Relaxed structures from a DFT study of one Ne atom in amorphous SiO2

They can include metastable forms, forms that only their symmetry keeps from distorting, and reference structures, such as a clean host or a free molecule. Many lattices were held, and may come from another functional. Learned potentials proposed many of the starting structures, and made any amorphous part.

A cell of the film with one added Ne (1 Ne, 72 O and 36 Si atoms), relaxed in r2SCAN+rVV10:
109
Lattice="11.881 -0.0598 -0.2969 -0.0683 11.3876 -0.4657 -0.3172 -0.477 11.2424" pbc="T T T"
O 8.465 9.518 -0.233
Si 2.647 0.456 -0.075
O 4.047 1.255 -0.146
O 5.246 3.538 -0.12
Si 10.966 4.685 -0.084
Si 7.262 6.02 -0.081
Si 0.958 2.702 0.195
O 2.078 3.859 0.585
O 8.219 7.115 0.596
O 8.569 0.659 0.897
O 9.84 4.141 0.954
Si 8.807 8.547 1.007
O 11.521 10.766 1.018
O 6.76 5.117 1.154
O 0.165 5.5 1.165
Si 5.905 3.757 1.333
O 10.397 8.399 1.292
O 2.221 0.154 1.454
O 0.403 2.049 1.583
Si 1.684 5.112 1.569
O 2.558 6.477 1.579
O 1.139 8.689 1.655
O 6.714 2.414 1.754
Si 11.62 9.323 1.77
Si 0.801 0.592 2.138
Si 7.863 1.341 2.169
O 8.209 9.151 2.373
Si 9.739 3.682 2.522
O 4.854 4.127 2.509
Si 2.163 7.775 2.499
O 9.08 2.22 2.789
O 3.465 8.608 2.955
O 7.23 0.162 3.122
O 1.691 4.602 3.087
O 8.761 4.8 3.156
Ne 4.223 1.243 3.276
O 11.139 3.652 3.33
Si 7.238 10.033 3.304
O 5.883 9.142 3.414
O 11.66 9.656 3.383
O 0.886 0.686 3.736
O 4.763 6.531 3.701
Si 4.999 4.934 3.913
O 1.383 7.381 3.861
Si 4.701 8.154 3.908
Si 0.645 4.213 4.253
Si 0.382 11.024 4.43
O 6.494 4.877 4.511
Si 8.087 4.835 4.61
O 7.807 10.158 4.806
O 4.009 4.143 4.918
O 1.49 3.125 5.085
O 0.37 5.476 5.237
O 1.747 10.859 5.314
O 8.443 3.493 5.411
O 8.757 6.077 5.399
Si 1.163 6.876 5.371
O 4.502 8.357 5.517
O 11.216 0.191 5.605
Si 2.958 3.265 5.774
O 3.4 1.714 6.069
O 2.606 6.635 6.08
Si 7.882 10.961 6.195
O 8.4 1.083 6.346
O 0.303 7.92 6.261
Si 8.915 2.571 6.619
O 10.543 2.551 6.622
Si 3.747 7.581 6.735
Si 2.389 0.645 6.767
Si 11.424 1.224 6.861
Si 9.279 6.155 6.922
O 6.43 11.025 6.918
O 2.782 4.062 7.155
O 9.836 7.637 7.189
O 8.955 10.256 7.175
O 1.129 1.527 7.317
O 10.527 5.155 7.302
Si 11.415 7.985 7.388
O 4.799 6.793 7.689
O 2.928 8.633 7.652
O 8.027 5.78 7.865
O 11.417 9.494 7.945
O 3.088 -0.093 8.003
O 8.231 3.123 7.991
O 10.871 0.616 8.242
Si 10.209 10.564 8.155
O 5.852 4.457 8.345
Si 3.275 9.978 8.44
Si 7.474 4.426 8.566
Si 11.509 5.373 8.597
Si 2.515 4.109 8.729
O 0.151 6.977 8.756
O 4.847 10.039 8.792
Si 5.995 -0.19 8.913
Si 4.959 5.721 8.908
O 0.94 4.467 8.987
O 5.376 1.3 9.156
O 3.058 2.699 9.335
O 3.461 5.278 9.346
O 9.734 10.623 9.693
O 2.372 10.044 9.786
O 7.234 -0.443 9.885
O 10.499 5.205 9.883
Si 4.268 1.976 10.136
O 7.751 4.543 10.157
O 5.764 6.236 10.243
O 11.263 2.872 10.451
Si 8.312 10.544 10.454
O 1.214 1.006 10.559

A cell of the film with one added Ne (1 Ne, 72 O and 36 Si atoms), relaxed in r2SCAN+rVV10:
109
Lattice="11.881 -0.0598 -0.2969 -0.0683 11.3876 -0.4657 -0.3172 -0.477 11.2424" pbc="T T T"
O 8.454 9.522 -0.241
Si 2.653 0.46 -0.067
O 4.053 1.257 -0.149
O 5.243 3.544 -0.125
Si 10.962 4.686 -0.087
Si 7.253 6.025 -0.079
Si 0.96 2.707 0.2
Ne 5.321 9.522 0.447
O 2.077 3.868 0.584
O 8.21 7.122 0.595
O 8.565 0.66 0.901
O 9.836 4.146 0.952
Si 8.799 8.556 1.001
O 11.531 10.775 1.014
O 6.752 5.122 1.156
O 0.161 5.507 1.159
Si 5.899 3.76 1.331
O 10.391 8.413 1.283
O 2.236 0.167 1.468
O 0.411 2.057 1.592
Si 1.68 5.121 1.567
O 2.554 6.484 1.578
O 6.706 2.416 1.75
O 1.135 8.695 1.656
Si 11.616 9.33 1.765
Si 0.808 0.599 2.145
Si 7.855 1.345 2.17
O 8.203 9.161 2.368
Si 9.731 3.689 2.521
O 4.846 4.125 2.507
Si 2.163 7.783 2.499
O 9.071 2.228 2.789
O 3.467 8.614 2.951
O 7.221 0.169 3.124
O 1.682 4.612 3.086
O 8.754 4.807 3.154
O 11.131 3.659 3.328
Si 7.235 10.04 3.305
O 5.884 9.143 3.429
O 11.648 9.661 3.38
O 0.882 0.689 3.743
O 4.758 6.533 3.701
Si 4.992 4.936 3.91
O 1.388 7.393 3.865
Si 4.698 8.156 3.91
Si 0.636 4.223 4.251
Si 0.371 11.025 4.433
O 6.487 4.874 4.509
Si 8.081 4.841 4.609
O 7.812 10.167 4.804
O 4 4.146 4.915
O 1.478 3.136 5.085
O 0.358 5.488 5.232
O 1.734 10.854 5.318
O 8.443 3.502 5.411
O 8.744 6.087 5.397
Si 1.157 6.884 5.372
O 4.489 8.358 5.518
O 11.206 0.194 5.607
Si 2.949 3.265 5.769
O 3.388 1.711 6.05
O 2.595 6.636 6.089
Si 7.882 10.968 6.194
O 8.398 1.092 6.349
O 0.296 7.929 6.261
Si 8.912 2.579 6.621
O 10.539 2.557 6.626
Si 3.736 7.585 6.739
Si 2.381 0.645 6.763
Si 11.419 1.229 6.862
Si 9.27 6.163 6.919
O 6.429 11.029 6.915
O 2.782 4.056 7.153
O 9.829 7.643 7.187
O 8.954 10.263 7.176
O 1.125 1.533 7.311
O 10.517 5.16 7.295
Si 11.408 7.989 7.388
O 4.789 6.8 7.694
O 2.917 8.64 7.653
O 8.02 5.789 7.866
O 3.079 -0.087 8.002
O 8.225 3.132 7.992
O 11.412 9.496 7.951
O 10.873 0.62 8.245
Si 10.206 10.57 8.158
O 5.845 4.464 8.345
Si 3.267 9.985 8.44
Si 7.467 4.434 8.567
Si 11.501 5.372 8.59
Si 2.508 4.109 8.726
O 0.144 6.976 8.752
O 4.842 10.045 8.783
Si 5.99 -0.183 8.907
Si 4.949 5.725 8.91
O 0.932 4.466 8.978
O 5.371 1.308 9.146
O 3.05 2.7 9.336
O 3.451 5.279 9.344
O 9.727 10.632 9.694
O 2.372 10.049 9.792
O 7.224 -0.432 9.887
O 10.492 5.201 9.876
Si 4.266 1.98 10.132
O 7.743 4.55 10.158
O 5.751 6.241 10.246
O 11.262 2.871 10.456
Si 8.304 10.55 10.453
O 1.216 1.007 10.569

A cell of the film with one added Ne (1 Ne, 72 O and 36 Si atoms), relaxed in r2SCAN+rVV10:
109
Lattice="11.881 -0.0598 -0.2969 -0.0683 11.3876 -0.4657 -0.3172 -0.477 11.2424" pbc="T T T"
O 4.046 1.247 -0.153
O 8.451 9.506 -0.25
Si 2.647 0.449 -0.07
O 5.238 3.533 -0.131
Si 10.955 4.674 -0.091
Si 7.245 6.015 -0.083
Si 0.954 2.695 0.196
Ne 5.328 9.857 0.491
O 2.071 3.858 0.578
O 8.206 7.108 0.591
O 8.549 0.643 0.896
O 9.828 4.133 0.947
Si 8.794 8.543 0.996
O 11.526 10.766 1.009
O 6.744 5.112 1.153
O 0.153 5.495 1.155
Si 5.891 3.75 1.326
O 10.385 8.402 1.278
O 2.231 0.157 1.465
O 0.406 2.047 1.589
Si 1.672 5.109 1.563
O 2.547 6.473 1.575
O 6.697 2.405 1.747
O 1.129 8.684 1.651
Si 11.609 9.321 1.76
Si 0.804 0.589 2.142
Si 7.844 1.331 2.165
O 8.196 9.149 2.361
Si 9.723 3.675 2.516
O 4.837 4.114 2.502
Si 2.155 7.772 2.496
O 9.063 2.213 2.781
O 3.459 8.603 2.948
O 7.211 0.156 3.121
O 1.675 4.6 3.082
O 8.746 4.794 3.149
O 11.123 3.645 3.324
Si 7.228 10.026 3.3
O 5.878 9.127 3.422
O 11.641 9.651 3.375
O 0.877 0.678 3.74
O 4.749 6.52 3.699
Si 4.983 4.923 3.906
O 1.378 7.382 3.861
Si 4.69 8.143 3.906
Si 0.628 4.21 4.246
Si 0.364 11.014 4.429
O 6.479 4.861 4.503
Si 8.073 4.829 4.604
O 7.805 10.153 4.798
O 3.992 4.133 4.91
O 1.47 3.124 5.082
O 0.349 5.475 5.226
O 1.726 10.842 5.316
O 8.435 3.489 5.406
O 8.736 6.074 5.392
Si 1.147 6.872 5.368
O 4.482 8.346 5.514
O 11.198 0.184 5.602
Si 2.941 3.253 5.766
O 3.38 1.699 6.048
O 2.586 6.625 6.084
Si 7.874 10.956 6.188
O 8.389 1.079 6.342
O 0.286 7.916 6.258
O 10.53 2.545 6.623
Si 8.902 2.567 6.616
Si 3.727 7.573 6.734
Si 2.372 0.634 6.76
Si 11.411 1.218 6.857
Si 9.26 6.151 6.915
O 6.42 11.017 6.907
O 2.775 4.046 7.15
O 9.819 7.631 7.184
O 8.946 10.251 7.17
O 1.116 1.523 7.307
O 10.508 5.148 7.292
Si 11.398 7.977 7.385
O 2.907 8.628 7.649
O 4.78 6.787 7.688
O 8.01 5.775 7.86
O 11.403 9.484 7.947
O 3.067 -0.098 8.002
O 8.215 3.119 7.987
O 10.865 0.608 8.241
Si 10.197 10.559 8.154
O 5.835 4.452 8.342
Si 3.259 9.972 8.436
Si 7.457 4.422 8.562
Si 11.492 5.361 8.587
Si 2.5 4.099 8.722
O 0.134 6.965 8.749
O 4.834 10.032 8.774
Si 5.982 -0.195 8.9
Si 4.94 5.714 8.906
O 0.923 4.455 8.973
O 5.363 1.295 9.14
O 3.043 2.69 9.332
O 3.442 5.27 9.341
O 9.717 10.621 9.689
O 2.368 10.037 9.791
O 7.216 -0.447 9.878
O 10.484 5.188 9.873
Si 4.259 1.97 10.126
O 7.733 4.539 10.154
O 5.743 6.231 10.243
Si 8.294 10.536 10.447
O 11.256 2.859 10.452
O 1.209 0.995 10.565

A cell of the film with one added Ne (1 Ne, 72 O and 36 Si atoms), relaxed in r2SCAN+rVV10:
109
Lattice="11.881 -0.0598 -0.2969 -0.0683 11.3876 -0.4657 -0.3172 -0.477 11.2424" pbc="T T T"
O 4.053 1.261 -0.151
O 8.444 9.53 -0.224
Si 2.653 0.465 -0.07
O 5.246 3.545 -0.119
Si 10.961 4.69 -0.082
Si 7.259 6.023 -0.081
Si 0.96 2.71 0.202
O 2.077 3.872 0.585
O 8.222 7.117 0.589
O 8.582 0.678 0.883
O 9.834 4.15 0.956
Si 8.807 8.551 1.003
O 11.535 10.779 1.012
O 6.754 5.124 1.157
O 0.16 5.509 1.164
Si 5.906 3.76 1.335
O 10.401 8.414 1.271
O 2.238 0.172 1.465
O 0.413 2.061 1.595
Si 1.679 5.122 1.571
O 2.555 6.484 1.58
O 1.142 8.7 1.655
O 6.715 2.414 1.75
Si 11.621 9.334 1.761
Si 0.812 0.602 2.145
Si 7.867 1.342 2.159
O 8.221 9.136 2.383
Si 9.728 3.691 2.524
O 4.859 4.118 2.518
Si 2.164 7.784 2.5
O 9.077 2.224 2.79
O 3.469 8.614 2.954
O 7.241 0.148 3.095
O 1.682 4.612 3.089
O 8.741 4.801 3.156
O 11.127 3.669 3.332
Si 7.245 10.029 3.298
O 5.888 9.139 3.411
O 11.649 9.663 3.376
O 0.887 0.689 3.743
O 4.761 6.532 3.697
Si 4.994 4.936 3.918
O 1.385 7.393 3.863
Si 4.704 8.155 3.906
Si 0.634 4.226 4.254
Si 0.373 11.025 4.432
O 6.484 4.879 4.53
Si 8.079 4.839 4.616
O 7.805 10.172 4.801
O 3.99 4.153 4.917
Ne 5.961 1.903 4.955
O 1.471 3.136 5.088
O 0.363 5.491 5.237
O 1.735 10.853 5.319
O 8.449 3.499 5.414
O 8.752 6.082 5.399
Si 1.163 6.887 5.372
O 4.503 8.359 5.515
O 11.208 0.195 5.606
Si 2.942 3.27 5.772
O 3.38 1.715 6.053
O 2.604 6.643 6.083
Si 7.883 10.968 6.194
O 0.304 7.931 6.262
O 8.414 1.087 6.354
Si 8.919 2.578 6.623
O 10.547 2.559 6.628
Si 3.747 7.588 6.736
Si 2.381 0.644 6.765
Si 11.419 1.226 6.864
Si 9.276 6.16 6.922
O 2.775 4.061 7.156
O 9.835 7.64 7.188
O 8.952 10.253 7.172
O 1.124 1.526 7.321
O 10.523 5.158 7.302
O 6.497 -0.35 7.378
Si 11.414 7.988 7.388
O 4.798 6.799 7.689
O 2.93 8.642 7.653
O 8.025 5.785 7.867
O 11.417 9.498 7.943
O 3.089 -0.086 7.999
O 8.228 3.128 7.993
O 10.863 0.617 8.244
Si 10.205 10.563 8.153
O 5.848 4.462 8.343
Si 3.275 9.988 8.44
Si 7.471 4.431 8.567
Si 11.505 5.375 8.597
Si 2.511 4.114 8.73
O 0.149 6.978 8.754
O 4.849 10.051 8.79
Si 5.996 -0.177 8.907
Si 4.956 5.726 8.907
O 0.936 4.47 8.989
O 5.378 1.313 9.15
O 3.056 2.705 9.337
O 3.457 5.284 9.343
O 9.732 10.61 9.69
O 2.374 10.054 9.788
O 7.235 -0.431 9.877
O 10.494 5.206 9.882
Si 4.271 1.985 10.134
O 7.745 4.543 10.159
O 5.76 6.24 10.243
Si 8.309 10.549 10.45
O 11.261 2.874 10.46
O 1.215 1.013 10.568

A cell of the film with one added Ne (1 Ne, 72 O and 36 Si atoms), relaxed in r2SCAN+rVV10:
109
Lattice="11.881 -0.0598 -0.2969 -0.0683 11.3876 -0.4657 -0.3172 -0.477 11.2424" pbc="T T T"
O 8.435 9.538 -0.22
Si 2.651 0.466 -0.05
O 4.049 1.266 -0.131
O 5.233 3.556 -0.109
Si 10.953 4.685 -0.07
Si 7.252 6.023 -0.071
Si 0.955 2.71 0.214
O 2.07 3.873 0.598
O 8.209 7.126 0.594
O 8.583 0.67 0.927
O 9.829 4.141 0.97
Si 8.789 8.561 1.012
O 11.529 10.782 1.024
O 6.752 5.126 1.171
O 0.15 5.506 1.178
Si 5.897 3.765 1.345
O 10.382 8.424 1.29
O 2.235 0.174 1.485
O 0.408 2.062 1.607
Si 1.671 5.122 1.584
O 2.543 6.487 1.597
O 1.126 8.697 1.669
O 6.702 2.416 1.755
Si 11.608 9.337 1.776
Si 0.806 0.604 2.159
Si 7.852 1.349 2.187
O 8.193 9.153 2.385
Si 9.726 3.691 2.542
O 4.847 4.126 2.525
Si 2.145 7.783 2.519
O 9.055 2.237 2.821
O 3.447 8.611 2.981
O 7.215 0.167 3.133
O 1.678 4.612 3.102
O 8.759 4.819 3.173
O 11.129 3.653 3.345
Si 7.223 10.038 3.316
O 5.866 9.146 3.427
O 11.641 9.667 3.391
O 4.755 6.534 3.715
O 0.877 0.694 3.758
Si 4.992 4.938 3.927
O 1.358 7.39 3.878
Si 4.689 8.157 3.925
Si 0.633 4.219 4.268
Si 0.368 11.027 4.446
O 6.488 4.879 4.523
Si 8.082 4.854 4.627
O 7.788 10.161 4.819
O 4.001 4.148 4.933
O 1.48 3.134 5.099
O 0.353 5.481 5.252
O 1.734 10.856 5.328
O 8.448 3.522 5.439
O 8.745 6.103 5.411
Si 1.141 6.884 5.388
O 4.495 8.355 5.536
O 11.206 0.194 5.625
Si 2.949 3.267 5.786
O 3.39 1.713 6.067
O 2.584 6.647 6.097
Si 7.876 10.976 6.201
O 8.392 1.094 6.331
O 0.276 7.922 6.28
Si 8.909 2.576 6.632
O 10.536 2.553 6.643
Si 2.382 0.645 6.775
Si 3.734 7.581 6.752
Si 11.421 1.228 6.879
Si 9.265 6.156 6.937
O 2.777 4.06 7.169
O 9.815 7.637 7.225
O 8.958 10.279 7.176
O 1.126 1.532 7.325
O 10.517 5.159 7.31
O 6.5 -0.34 7.404
Si 11.396 7.986 7.412
O 4.78 6.772 7.694
O 2.932 8.638 7.679
O 8.014 5.753 7.867
O 3.08 -0.09 8.013
O 8.216 3.102 8.012
O 11.405 9.495 7.966
Si 10.203 10.573 8.17
O 10.878 0.622 8.266
Ne 7.091 8.328 8.262
O 5.836 4.444 8.363
Si 3.274 9.989 8.459
Si 7.459 4.409 8.582
Si 11.495 5.373 8.61
Si 2.5 4.11 8.742
O 0.137 6.977 8.776
O 4.846 10.065 8.812
Si 5.99 -0.16 8.929
Si 4.944 5.71 8.92
O 0.924 4.466 8.995
O 5.362 1.327 9.159
O 3.038 2.701 9.353
O 3.446 5.276 9.364
O 9.718 10.626 9.703
O 2.374 10.056 9.808
O 7.222 -0.389 9.916
O 10.483 5.2 9.894
Si 4.258 1.991 10.149
O 7.738 4.539 10.172
O 5.751 6.234 10.25
O 11.255 2.871 10.471
Si 8.301 10.565 10.473
O 1.212 1.01 10.585
